Relaxed structures from a DFT study of the C54 TiSi2(001) / 4 atomic planes of hcp Ti(0001) / C54 TiSi2(001) junction

They can include metastable forms and reference structures, such as a clean host or a free molecule. Learned potentials proposed many of the starting structures, and made any amorphous part.

The stack (Si138Ti145), relaxed in r2SCAN under constraints:
283
Lattice="12.6462 0 0 6.3069 10.9922 0 0 0 43" pbc="T T F"
Ti 6.323 0 6.5
Si 9.066 0.53 6.5
Si 11.708 1.04 6.5
Ti 1.804 1.57 6.5
Si 4.547 2.1 6.5
Si 7.189 2.611 6.5
Ti 9.932 3.141 6.5
Si 12.674 3.671 6.5
Si 2.67 4.181 6.5
Ti 5.413 4.711 6.5
Si 8.156 5.241 6.5
Si 10.798 5.751 6.5
Ti 13.54 6.281 6.5
Si 16.283 6.811 6.5
Si 6.279 7.322 6.5
Ti 9.021 7.852 6.5
Si 11.764 8.382 6.5
Si 14.406 8.892 6.5
Ti 17.149 9.422 6.5
Si 7.245 9.952 6.5
Si 9.887 10.462 6.5
Ti 0 0 8.628
Si 2.743 0.53 8.628
Si 5.385 1.04 8.628
Ti 8.127 1.57 8.628
Si 10.87 2.1 8.628
Si 13.512 2.611 8.628
Ti 3.609 3.141 8.628
Si 6.351 3.671 8.628
Si 8.993 4.181 8.628
Ti 11.736 4.711 8.628
Si 14.479 5.241 8.628
Si 4.474 5.751 8.628
Ti 7.217 6.281 8.628
Si 9.96 6.811 8.628
Si 12.602 7.322 8.628
Ti 15.345 7.852 8.628
Si 5.441 8.382 8.628
Si 8.083 8.892 8.628
Ti 10.826 9.422 8.628
Si 13.568 9.952 8.628
Si 16.21 10.462 8.628
Ti 4.962 7.067 10.647
Si 4.044 4.5 10.745
Si 6.799 4.906 10.729
Si 15.777 9.214 10.74
Si 7.64 0.24 10.783
Ti 10.385 0.766 10.782
Si 13.133 1.315 10.79
Si 3.12 1.819 10.801
Ti 5.857 2.36 10.759
Si 8.624 2.883 10.8
Si 11.244 3.383 10.797
Ti 13.997 3.951 10.765
Ti 9.492 5.49 10.784
Si 12.25 6.035 10.792
Si 14.868 6.56 10.815
Si 7.715 7.578 10.784
Si 10.322 8.11 10.794
Ti 13.09 8.635 10.802
Si 5.8 9.672 10.788
Ti 8.539 10.194 10.786
Si 11.309 10.755 10.803
Si 5.917 6.04 12.628
Si 16.713 8.135 12.641
Si 6.774 1.259 12.846
Si 2.196 2.895 12.833
Si 5.02 3.606 12.806
Si 1.225 0.176 12.901
Si 9.512 1.876 12.865
Si 10.457 4.502 12.924
Si 8.516 6.45 12.938
Ti 11.289 7.072 12.936
Si 12.078 9.62 12.907
Ti 4.085 0.884 13.002
Ti 12.187 2.329 12.995
Ti 7.66 3.839 12.998
Si 13.13 5.015 12.965
Ti 3.234 5.562 12.97
Si 14.143 7.636 12.996
Ti 6.723 8.561 12.972
Si 9.459 9.177 12.973
Ti 14.87 10.237 13.01
Si 17.603 10.675 12.977
Si 3.582 3.408 14.821
Si 8.338 1.227 14.946
Ti 1.722 1.627 14.902
Si 5.895 2.594 14.894
Ti 5.816 5.283 14.904
Ti 10.172 3.11 14.998
Ti 8.914 7.726 15.05
Ti 16.317 7.976 15
Ti 12.304 10.991 14.967
Ti 13.51 6.427 15.12
Si 7.25 9.991 15.1
Si 9.653 10.569 15.098
Si 12.838 3.773 15.155
Si 8.44 5.04 15.153
Si 10.911 5.717 15.153
Si 11.55 8.352 15.17
Si 11.812 1.05 15.286
Si 14.031 9.131 15.253
Si 16.228 10.472 15.311
Si 6.321 7.82 15.556
Si 3.36 5.606 15.673
Ti 4.252 1.527 16.642
Ti 7.604 3.045 16.77
Ti 2.111 3.581 17.031
Ti 18.094 10.017 17.07
Ti 1.736 0.36 17.18
Ti 9.824 1.264 17.187
Ti 4.988 4.207 17.204
Ti 7.205 0.083 17.267
Ti 9.831 4.451 17.309
Ti 12.442 5.183 17.333
Ti 7.379 5.945 17.345
Ti 10.629 9.768 17.264
Ti 10.43 7.076 17.386
Ti 12.901 8.308 17.38
Ti 12.318 2.377 17.463
Ti 4.908 7.044 17.462
Ti 7.949 8.688 17.494
Ti 15.593 9.155 17.489
Ti 14.963 6.398 17.795
Ti 2.802 1.947 19.295
Ti 5.283 0.159 19.529
Ti 12.884 0.597 19.484
Ti 7.908 1.381 19.538
Ti 5.632 3.05 19.478
Ti 8.175 4.221 19.491
Ti 10.484 2.642 19.562
Ti 13.373 3.821 19.634
Ti 6.128 8.767 19.57
Ti 8.934 10.095 19.604
Ti 16.552 10.768 19.6
Ti 3.347 4.651 19.682
Ti 8.551 7.042 19.678
Ti 11.136 8.323 19.71
Ti 13.871 9.481 19.664
Ti 10.867 5.402 19.752
Ti 5.806 5.901 19.814
Ti 13.364 6.638 19.785
Ti 16.245 7.744 19.85
Ti 4.603 1.769 21.572
Ti 12.199 2.275 21.771
Ti 7.164 2.907 21.796
Ti 1.989 0.642 21.853
Ti 9.451 1.343 21.917
Ti 10.505 9.881 21.92
Ti 18.274 10.461 21.896
Ti 13.228 10.983 21.921
Ti 2.338 3.444 21.982
Ti 7.467 5.641 22.041
Ti 15.196 6.203 22.037
Ti 10.244 6.91 22.047
Ti 12.861 8.246 22.011
Ti 7.878 8.708 21.981
Ti 15.457 9.286 21.995
Ti 9.909 4.11 22.093
Ti 12.424 5.239 22.053
Ti 5.384 7.582 22.112
Ti 4.81 4.78 22.269
Ti 3.35 1.913 23.945
Ti 16.502 10.674 24.017
Ti 0.613 1.07 24.12
Ti 7.626 1.26 24.242
Ti 10.777 2.398 24.238
Ti 13.216 3.841 24.207
Ti 13.513 6.664 24.152
Ti 8.485 7.005 24.177
Ti 16.274 7.745 24.165
Ti 11.095 8.253 24.208
Ti 11.575 10.933 24.243
Ti 8.328 3.927 24.264
Ti 8.876 9.915 24.279
Ti 5.679 3.416 24.415
Ti 6.204 9.219 24.355
Ti 14.078 9.475 24.63
Ti 5.888 6.32 24.704
Ti 10.782 5.371 24.9
Ti 3.163 4.9 25.073
Si 11.747 0.375 25.984
Si 2.046 2.484 25.989
Si 14.89 7.313 26.249
Si 7.332 8.002 26.325
Si 16.546 9.334 26.275
Si 7.255 2.74 26.429
Si 9.742 3.462 26.414
Si 12.994 5.556 26.37
Si 9.787 7.435 26.414
Si 10.446 10.106 26.361
Ti 9.235 0.823 26.466
Ti 4.677 1.96 26.479
Ti 7.992 5.397 26.548
Si 12.923 10.965 26.474
Si 5.243 4.665 26.638
Ti 12.311 8.22 26.581
Ti 7.923 10.834 26.647
Ti 12.3 2.969 26.652
Si 3.407 5.637 28.254
Si 16.954 8.167 28.5
Si 15.034 10.266 28.514
Ti 17.728 10.853 28.534
Si 4.069 0.749 28.589
Ti 6.902 1.364 28.633
Si 9.662 1.97 28.628
Ti 2.329 2.809 28.561
Si 5.029 3.373 28.641
Si 7.766 3.961 28.62
Ti 10.5 4.547 28.617
Si 13.251 4.844 28.624
Ti 6.094 6.181 28.56
Si 8.791 6.61 28.648
Si 11.381 7.066 28.647
Ti 14.071 7.521 28.648
Si 6.86 8.832 28.551
Ti 9.633 9.171 28.618
Si 12.421 9.731 28.627
Si 1.496 0.284 28.955
Si 12.254 2.421 28.961
Si 7.878 0.297 30.731
Si 10.479 0.85 30.746
Si 3.327 1.866 30.744
Si 14.129 3.932 30.747
Ti 4.163 4.512 30.725
Si 6.914 5.048 30.735
Si 15.127 6.598 30.735
Si 5.03 7.106 30.728
Ti 7.792 7.664 30.737
Si 10.592 8.142 30.747
Ti 15.953 9.211 30.704
Si 6.006 9.761 30.739
Ti 11.42 10.771 30.742
Si 5.953 2.407 30.766
Ti 8.692 2.938 30.759
Si 11.372 3.526 30.842
Si 9.544 5.548 30.761
Ti 12.354 6.038 30.761
Si 13.203 8.663 30.774
Si 8.74 10.183 30.836
Ti 13.228 1.358 30.906
Si 0.105 0.043 32.911
Ti 2.847 0.573 32.911
Si 5.59 1.103 32.911
Si 8.232 1.614 32.911
Ti 10.975 2.144 32.911
Si 13.717 2.674 32.911
Si 3.713 3.184 32.911
Ti 6.456 3.714 32.911
Si 9.199 4.244 32.911
Si 11.841 4.754 32.911
Ti 14.583 5.284 32.911
Si 4.68 5.814 32.911
Si 7.322 6.325 32.911
Ti 10.064 6.855 32.911
Si 12.807 7.385 32.911
Si 15.449 7.895 32.911
Ti 5.546 8.425 32.911
Si 8.288 8.955 32.911
Si 10.93 9.465 32.911
Ti 13.673 9.995 32.911
Si 16.416 10.525 32.911
Si 6.428 0.043 35.039
Ti 9.17 0.573 35.039
Si 11.913 1.103 35.039
Si 1.909 1.614 35.039
Ti 4.652 2.144 35.039
Si 7.394 2.674 35.039
Si 10.036 3.184 35.039
Ti 12.779 3.714 35.039
Si 2.876 4.244 35.039
Si 5.517 4.754 35.039
Ti 8.26 5.284 35.039
Si 11.003 5.814 35.039
Si 13.645 6.325 35.039
Ti 16.388 6.855 35.039
Si 6.484 7.385 35.039
Si 9.126 7.895 35.039
Ti 11.869 8.425 35.039
Si 14.611 8.955 35.039
Si 17.253 9.465 35.039
Ti 7.35 9.995 35.039
Si 10.093 10.525 35.039

The stack (Si140Ti146, net moment 1.2 μB), relaxed in r2SCAN under constraints:
286
Lattice="12.6462 0 0 6.3069 10.9922 0 0 0 43" pbc="T T F"
Ti 6.323 0 6.5
Si 9.066 0.53 6.5
Si 11.708 1.04 6.5
Ti 1.804 1.57 6.5
Si 4.547 2.1 6.5
Si 7.189 2.611 6.5
Ti 9.932 3.141 6.5
Si 12.674 3.671 6.5
Si 2.67 4.181 6.5
Ti 5.413 4.711 6.5
Si 8.156 5.241 6.5
Si 10.798 5.751 6.5
Ti 13.54 6.281 6.5
Si 16.283 6.811 6.5
Si 6.279 7.322 6.5
Ti 9.021 7.852 6.5
Si 11.764 8.382 6.5
Si 14.406 8.892 6.5
Ti 17.149 9.422 6.5
Si 7.245 9.952 6.5
Si 9.887 10.462 6.5
Ti 0 0 8.628
Si 2.743 0.53 8.628
Si 5.385 1.04 8.628
Ti 8.127 1.57 8.628
Si 10.87 2.1 8.628
Si 13.512 2.611 8.628
Ti 3.609 3.141 8.628
Si 6.351 3.671 8.628
Si 8.993 4.181 8.628
Ti 11.736 4.711 8.628
Si 14.479 5.241 8.628
Si 4.474 5.751 8.628
Ti 7.217 6.281 8.628
Si 9.96 6.811 8.628
Si 12.602 7.322 8.628
Ti 15.345 7.852 8.628
Si 5.441 8.382 8.628
Si 8.083 8.892 8.628
Ti 10.826 9.422 8.628
Si 13.568 9.952 8.628
Si 16.21 10.462 8.628
Ti 4.958 7.067 10.639
Si 4.04 4.499 10.74
Si 6.801 4.904 10.722
Si 15.771 9.217 10.735
Si 7.637 0.243 10.782
Ti 10.385 0.765 10.784
Si 13.138 1.308 10.791
Si 3.122 1.818 10.807
Ti 5.855 2.361 10.758
Si 8.623 2.881 10.797
Si 11.244 3.386 10.791
Ti 13.997 3.948 10.77
Ti 9.487 5.492 10.785
Si 12.246 6.036 10.793
Si 14.864 6.561 10.81
Si 7.713 7.578 10.789
Si 10.318 8.111 10.798
Ti 13.087 8.636 10.804
Si 5.801 9.666 10.786
Ti 8.539 10.192 10.792
Si 11.307 10.756 10.807
Si 5.919 6.045 12.611
Si 16.707 8.133 12.625
Si 6.771 1.262 12.844
Si 2.181 2.879 12.844
Si 5.02 3.617 12.801
Si 1.208 0.162 12.915
Si 9.514 1.882 12.86
Si 10.456 4.504 12.919
Si 8.515 6.451 12.946
Ti 11.292 7.074 12.942
Si 12.077 9.623 12.913
Ti 4.087 0.887 13.015
Ti 12.185 2.332 12.976
Ti 7.659 3.844 12.989
Si 13.131 5.016 12.963
Ti 3.233 5.561 12.958
Si 14.143 7.637 12.998
Ti 6.72 8.558 12.985
Si 9.461 9.177 12.984
Ti 14.86 10.236 13.004
Si 17.595 10.667 12.978
Si 3.582 3.393 14.809
Si 8.343 1.24 14.934
Ti 1.715 1.593 14.931
Si 5.906 2.611 14.877
Ti 5.836 5.325 14.889
Ti 6.015 0.007 14.972
Ti 10.172 3.128 14.997
Ti 16.34 7.99 14.979
Si 12.867 3.76 15.128
Ti 13.506 6.424 15.121
Ti 8.924 7.716 15.067
Si 7.321 9.989 15.132
Si 9.696 10.576 15.127
Si 11.753 1.065 15.205
Si 8.435 5.033 15.152
Si 10.906 5.72 15.157
Si 11.553 8.358 15.186
Si 14.03 9.119 15.251
Si 16.213 10.467 15.305
Si 3.371 5.61 15.635
Si 6.338 7.857 15.574
Ti 4.315 1.546 16.67
Ti 7.577 3.028 16.789
Ti 2.137 3.57 17.023
Ti 18.156 10.126 17.044
Ti 9.829 1.275 17.145
Ti 4.976 4.259 17.196
Ti 7.242 0.061 17.282
Ti 1.838 0.362 17.282
Ti 9.825 4.462 17.311
Ti 12.436 5.125 17.301
Ti 7.382 5.981 17.321
Ti 10.618 9.734 17.308
Ti 12.35 2.318 17.393
Ti 10.472 7.061 17.409
Ti 12.909 8.319 17.396
Ti 4.906 7.1 17.467
Ti 7.972 8.691 17.535
Ti 15.603 9.12 17.452
Ti 14.947 6.42 17.728
Ti 2.892 1.971 19.337
Ti 5.634 2.944 19.36
Ti 5.235 0.166 19.492
Ti 12.876 0.629 19.54
Ti 7.989 1.398 19.495
Ti 10.571 2.574 19.527
Ti 8.13 4.246 19.457
Ti 16.549 10.64 19.5
Ti 13.305 3.723 19.579
Ti 3.268 4.777 19.631
Ti 6.134 8.749 19.594
Ti 5.853 5.936 19.734
Ti 8.605 7.041 19.666
Ti 13.918 9.416 19.722
Ti 8.945 10.086 19.73
Ti 10.949 5.428 19.767
Ti 13.445 6.574 19.836
Ti 11.171 8.334 19.775
Ti 16.214 7.709 19.919
Ti 4.577 1.737 21.675
Ti 9.62 1.111 21.819
Ti 7.345 2.871 21.758
Ti 9.841 4.017 21.827
Ti 6.873 0.029 21.872
Ti 12.186 2.404 21.928
Ti 2.292 3.509 21.859
Ti 18.152 10.352 21.864
Ti 2.01 0.696 22
Ti 4.877 4.667 21.962
Ti 7.486 5.722 22.015
Ti 12.661 5.199 22.137
Ti 10.22 6.871 22.067
Ti 12.802 8.047 22.099
Ti 7.914 8.816 22.054
Ti 15.555 9.279 22.103
Ti 10.549 9.798 22.094
Ti 15.157 6.5 22.233
Ti 5.252 7.474 22.257
Ti 5.844 3.025 23.866
Ti 5.188 0.327 24.142
Ti 12.819 0.755 24.059
Ti 3.238 2.345 24.127
Ti 7.881 1.126 24.198
Ti 10.319 2.384 24.185
Ti 8.44 7.127 24.201
Ti 13.409 3.465 24.272
Ti 8.354 4.319 24.293
Ti 10.965 4.983 24.282
Ti 6.306 9.083 24.311
Ti 13.547 9.384 24.312
Ti 16.48 10.704 24.286
Ti 3.168 5.187 24.397
Ti 10.962 8.169 24.449
Ti 6.008 5.876 24.571
Ti 8.941 10.311 24.55
Ti 13.214 6.417 24.805
Ti 16.476 7.899 24.924
Si 1.806 1.589 26.02
Si 4.773 3.835 25.958
Si 6.761 0.327 26.343
Si 10.886 9.97 26.288
Si 9.238 1.088 26.408
Si 9.885 3.725 26.436
Si 12.355 4.412 26.442
Si 9.038 8.38 26.39
Ti 11.867 1.729 26.527
Ti 7.285 3.021 26.473
Si 7.924 5.685 26.466
Si 17.402 9.862 26.467
Si 7.131 10.448 26.461
Ti 4.449 1.455 26.615
Ti 10.619 6.317 26.597
Ti 14.776 9.439 26.622
Ti 14.955 4.12 26.705
Si 14.885 6.835 26.717
Ti 6.43 7.852 26.663
Si 12.448 8.205 26.66
Si 4.562 6.052 26.784
Si 11.33 0.269 28.609
Ti 1.425 0.888 28.609
Si 6.647 1.808 28.596
Si 12.275 2.995 28.648
Ti 4.911 3.884 28.636
Si 7.659 4.429 28.631
Ti 13.131 5.602 28.605
Ti 8.606 7.114 28.618
Ti 16.703 8.559 28.579
Si 9.503 9.771 28.615
Ti 12.238 10.202 28.59
Ti 9.499 2.372 28.652
Si 10.335 4.941 28.675
Si 11.277 7.564 28.733
Si 14.019 8.183 28.75
Si 6.936 9.284 28.679
Si 15.021 10.815 28.681
Si 15.771 5.828 28.793
Si 5.964 6.566 28.75
Si 4.084 1.313 28.97
Si 2.225 3.401 28.983
Ti 7.703 0.809 30.79
Si 10.472 1.334 30.796
Si 13.077 1.867 30.805
Si 5.927 2.884 30.784
Si 8.544 3.409 30.801
Ti 11.303 3.954 30.809
Ti 6.793 5.497 30.824
Si 9.547 6.059 30.803
Si 12.168 6.564 30.797
Ti 14.935 7.084 30.836
Si 5.023 7.627 30.787
Si 7.652 8.138 30.803
Ti 10.405 8.681 30.81
Si 13.154 9.203 30.812
Si 15.79 9.682 30.787
Ti 5.912 10.246 30.802
Si 8.65 10.771 30.808
Si 5.02 0.229 30.859
Si 13.99 4.541 30.872
Si 4.104 4.947 30.853
Ti 3.186 2.378 30.955
Ti 9.965 0.023 32.966
Si 12.707 0.553 32.966
Si 2.703 1.064 32.966
Ti 5.446 1.594 32.966
Si 8.189 2.124 32.966
Si 10.831 2.634 32.966
Ti 13.573 3.164 32.966
Si 3.67 3.694 32.966
Si 6.312 4.204 32.966
Ti 9.054 4.734 32.966
Si 11.797 5.264 32.966
Si 14.439 5.775 32.966
Ti 4.536 6.305 32.966
Si 7.278 6.835 32.966
Si 9.92 7.345 32.966
Ti 12.663 7.875 32.966
Si 15.406 8.405 32.966
Si 5.401 8.915 32.966
Ti 8.144 9.445 32.966
Si 10.887 9.975 32.966
Si 13.529 10.486 32.966
Ti 3.642 0.023 35.094
Si 6.384 0.553 35.094
Si 9.026 1.064 35.094
Ti 11.769 1.594 35.094
Si 1.865 2.124 35.094
Si 4.507 2.634 35.094
Ti 7.25 3.164 35.094
Si 9.993 3.694 35.094
Si 12.635 4.204 35.094
Ti 2.731 4.734 35.094
Si 5.474 5.264 35.094
Si 8.116 5.775 35.094
Ti 10.859 6.305 35.094
Si 13.601 6.835 35.094
Si 16.243 7.345 35.094
Ti 6.34 7.875 35.094
Si 9.083 8.405 35.094
Si 11.725 8.915 35.094
Ti 14.467 9.445 35.094
Si 17.21 9.975 35.094
Si 7.206 10.486 35.094

The stack (Si140Ti146, net moment 0.9 μB), relaxed in r2SCAN under constraints:
286
Lattice="12.6462 0 0 6.3069 10.9922 0 0 0 43" pbc="T T F"
Ti 6.323 0 6.5
Si 9.066 0.53 6.5
Si 11.708 1.04 6.5
Ti 1.804 1.57 6.5
Si 4.547 2.1 6.5
Si 7.189 2.611 6.5
Ti 9.932 3.141 6.5
Si 12.674 3.671 6.5
Si 2.67 4.181 6.5
Ti 5.413 4.711 6.5
Si 8.156 5.241 6.5
Si 10.798 5.751 6.5
Ti 13.54 6.281 6.5
Si 16.283 6.811 6.5
Si 6.279 7.322 6.5
Ti 9.021 7.852 6.5
Si 11.764 8.382 6.5
Si 14.406 8.892 6.5
Ti 17.149 9.422 6.5
Si 7.245 9.952 6.5
Si 9.887 10.462 6.5
Ti 0 0 8.628
Si 2.743 0.53 8.628
Si 5.385 1.04 8.628
Ti 8.127 1.57 8.628
Si 10.87 2.1 8.628
Si 13.512 2.611 8.628
Ti 3.609 3.141 8.628
Si 6.351 3.671 8.628
Si 8.993 4.181 8.628
Ti 11.736 4.711 8.628
Si 14.479 5.241 8.628
Si 4.474 5.751 8.628
Ti 7.217 6.281 8.628
Si 9.96 6.811 8.628
Si 12.602 7.322 8.628
Ti 15.345 7.852 8.628
Si 5.441 8.382 8.628
Si 8.083 8.892 8.628
Ti 10.826 9.422 8.628
Si 13.568 9.952 8.628
Si 16.21 10.462 8.628
Ti 4.967 7.065 10.644
Si 4.045 4.501 10.742
Si 6.801 4.907 10.729
Si 15.783 9.21 10.737
Si 7.641 0.24 10.778
Ti 10.388 0.767 10.781
Si 13.14 1.316 10.786
Si 3.123 1.819 10.801
Ti 5.86 2.36 10.757
Si 8.629 2.883 10.798
Si 11.249 3.383 10.795
Ti 14.001 3.951 10.766
Ti 9.495 5.489 10.785
Si 12.253 6.035 10.792
Si 14.871 6.559 10.815
Si 7.721 7.576 10.784
Si 10.326 8.11 10.794
Ti 13.095 8.634 10.801
Si 5.806 9.666 10.783
Ti 8.542 10.193 10.785
Si 11.311 10.756 10.802
Si 5.922 6.044 12.629
Si 16.722 8.131 12.636
Si 6.794 1.267 12.844
Si 2.208 2.901 12.834
Si 5.027 3.614 12.8
Si 1.227 0.175 12.901
Si 9.509 1.877 12.866
Si 10.462 4.497 12.925
Si 8.524 6.451 12.938
Ti 11.294 7.072 12.936
Si 12.083 9.626 12.903
Ti 4.095 0.889 12.999
Ti 12.199 2.333 12.986
Ti 7.666 3.845 12.992
Si 13.137 5.02 12.966
Ti 3.241 5.561 12.969
Si 14.149 7.638 13
Ti 6.731 8.562 12.971
Si 9.466 9.179 12.972
Ti 14.88 10.238 12.995
Si 17.615 10.685 12.965
Si 3.598 3.405 14.823
Ti 1.743 1.621 14.899
Si 5.915 2.592 14.87
Ti 5.83 5.287 14.908
Ti 6.026 0.003 14.962
Si 8.371 1.182 14.969
Ti 10.189 3.102 15.002
Ti 16.315 7.969 14.991
Si 12.865 3.77 15.143
Ti 13.512 6.425 15.13
Ti 8.931 7.724 15.05
Si 7.289 9.987 15.101
Si 9.685 10.571 15.099
Si 8.45 5.023 15.161
Si 10.911 5.703 15.155
Si 11.565 8.366 15.163
Si 14.047 9.151 15.227
Si 16.318 10.474 15.241
Si 11.851 1.061 15.272
Si 6.333 7.823 15.546
Si 3.37 5.604 15.673
Ti 4.299 1.519 16.659
Ti 7.591 3.027 16.78
Ti 2.135 3.58 17.044
Ti 18.124 10.018 17.064
Ti 1.762 0.378 17.184
Ti 9.863 1.242 17.173
Ti 7.112 0.121 17.347
Ti 4.974 4.233 17.252
Ti 9.818 4.408 17.336
Ti 12.422 5.14 17.325
Ti 7.402 5.957 17.344
Ti 10.648 9.771 17.274
Ti 12.348 2.386 17.434
Ti 10.452 7.069 17.369
Ti 12.934 8.303 17.355
Ti 15.596 9.204 17.415
Ti 4.93 7.052 17.454
Ti 7.957 8.698 17.485
Ti 14.946 6.357 17.795
Ti 2.905 1.999 19.27
Ti 5.671 2.894 19.366
Ti 12.857 0.675 19.478
Ti 8.05 1.525 19.465
Ti 8.133 4.264 19.53
Ti 5.213 0.247 19.569
Ti 10.633 2.634 19.576
Ti 6.138 8.795 19.567
Ti 13.913 9.448 19.633
Ti 8.919 10.116 19.595
Ti 16.531 10.729 19.559
Ti 13.393 3.775 19.69
Ti 10.864 5.411 19.741
Ti 8.556 7.107 19.705
Ti 16.2 7.772 19.723
Ti 11.157 8.353 19.679
Ti 3.397 4.708 19.821
Ti 5.864 5.862 19.787
Ti 13.348 6.574 19.821
Ti 7.099 0.081 21.769
Ti 1.937 0.794 21.804
Ti 9.583 1.245 21.849
Ti 4.404 1.948 21.769
Ti 7.054 2.881 21.901
Ti 15.597 9.295 21.911
Ti 10.554 9.876 21.867
Ti 18.198 10.541 21.885
Ti 9.814 4.022 22.014
Ti 15.234 6.409 22.022
Ti 10.222 6.919 22.031
Ti 5.189 7.532 21.996
Ti 12.841 8.2 21.957
Ti 7.97 8.853 22.023
Ti 12.314 2.391 22.06
Ti 12.397 5.131 22.126
Ti 7.59 5.981 22.112
Ti 14.776 3.762 22.225
Ti 4.896 4.657 22.321
Ti 5.501 0.299 23.796
Ti 6.151 8.95 24.105
Ti 9.178 10.596 24.136
Ti 13.045 0.699 24.246
Ti 8.099 4.27 24.156
Ti 13.335 6.534 24.243
Ti 11.157 8.444 24.175
Ti 13.819 9.345 24.235
Ti 16.302 10.579 24.221
Ti 8.025 1.515 24.266
Ti 10.629 2.248 24.255
Ti 2.826 2.422 24.338
Ti 16.106 7.877 24.316
Ti 10.584 5.414 24.418
Ti 6.039 6.278 24.406
Ti 5.665 3.076 24.547
Ti 8.63 7.63 24.526
Ti 12.856 3.629 24.81
Ti 3.502 5.136 24.931
Si 4.431 1.051 25.917
Si 7.774 9.825 26.045
Si 8.596 5.595 26.318
Si 10.436 7.174 26.349
Si 9.536 0.952 26.435
Si 11.997 1.633 26.429
Si 7.582 2.886 26.448
Si 12.707 8.497 26.363
Si 15.189 9.282 26.427
Ti 6.935 0.23 26.461
Si 4.423 7.077 26.491
Si 6.819 7.661 26.49
Ti 17.822 9.924 26.54
Ti 10.258 3.554 26.589
Si 12.076 5.474 26.621
Ti 14.421 6.653 26.628
Ti 10.439 9.678 26.599
Ti 1.971 1.369 26.683
Si 14.532 4.063 26.72
Ti 6.057 5.034 26.691
Si 4.203 3.251 26.767
Ti 4.559 1.095 28.621
Si 7.31 1.636 28.624
Ti 12.781 2.811 28.598
Ti 8.248 4.322 28.604
Ti 3.706 5.767 28.591
Si 9.139 6.963 28.625
Ti 11.874 7.41 28.595
Si 17.288 8.469 28.619
Ti 7.376 9.086 28.619
Si 12.604 10.011 28.591
Si 11.923 0.205 28.653
Si 9.985 2.159 28.665
Si 10.938 4.779 28.724
Si 13.653 5.389 28.746
Si 6.573 6.48 28.689
Si 14.671 8.022 28.687
Ti 15.46 10.576 28.654
Si 2.774 3.042 28.79
Si 5.592 3.755 28.756
Si 1.879 0.612 28.962
Si 10.032 9.517 28.954
Si 5.576 0.097 30.776
Si 8.194 0.621 30.798
Ti 10.951 1.167 30.805
Si 3.756 2.155 30.848
Ti 6.446 2.705 30.824
Si 9.198 3.272 30.795
Si 11.818 3.773 30.792
Ti 14.587 4.296 30.834
Si 4.678 4.837 30.789
Si 7.307 5.34 30.804
Ti 10.058 5.889 30.81
Si 12.805 6.415 30.813
Si 15.442 6.892 30.789
Ti 5.565 7.455 30.805
Si 8.302 7.982 30.807
Ti 13.659 9.014 30.789
Si 16.428 9.538 30.796
Si 6.387 10.072 30.806
Si 13.645 1.749 30.861
Si 10.97 8.438 30.853
Ti 9.14 10.583 30.946
Ti 0.583 0.375 32.962
Si 3.326 0.905 32.962
Si 5.968 1.415 32.962
Ti 8.711 1.945 32.962
Si 11.453 2.475 32.962
Si 14.095 2.985 32.962
Ti 4.192 3.515 32.962
Si 6.935 4.045 32.962
Si 9.577 4.556 32.962
Ti 12.319 5.086 32.962
Si 15.062 5.615 32.962
Si 5.058 6.126 32.962
Ti 7.801 6.656 32.962
Si 10.543 7.186 32.962
Si 13.185 7.696 32.962
Ti 15.928 8.226 32.962
Si 6.024 8.756 32.962
Si 8.666 9.267 32.962
Ti 11.409 9.796 32.962
Si 14.152 10.326 32.962
Si 16.794 10.837 32.962
Ti 6.906 0.375 35.09
Si 9.649 0.905 35.09
Si 12.291 1.415 35.09
Ti 2.388 1.945 35.09
Si 5.13 2.475 35.09
Si 7.772 2.985 35.09
Ti 10.515 3.515 35.09
Si 13.258 4.045 35.09
Si 3.254 4.556 35.09
Ti 5.996 5.086 35.09
Si 8.739 5.615 35.09
Si 11.381 6.126 35.09
Ti 14.124 6.656 35.09
Si 4.22 7.186 35.09
Si 6.862 7.696 35.09
Ti 9.605 8.226 35.09
Si 12.348 8.756 35.09
Si 14.989 9.267 35.09
Ti 17.732 9.796 35.09
Si 7.829 10.326 35.09
Si 10.471 10.837 35.09
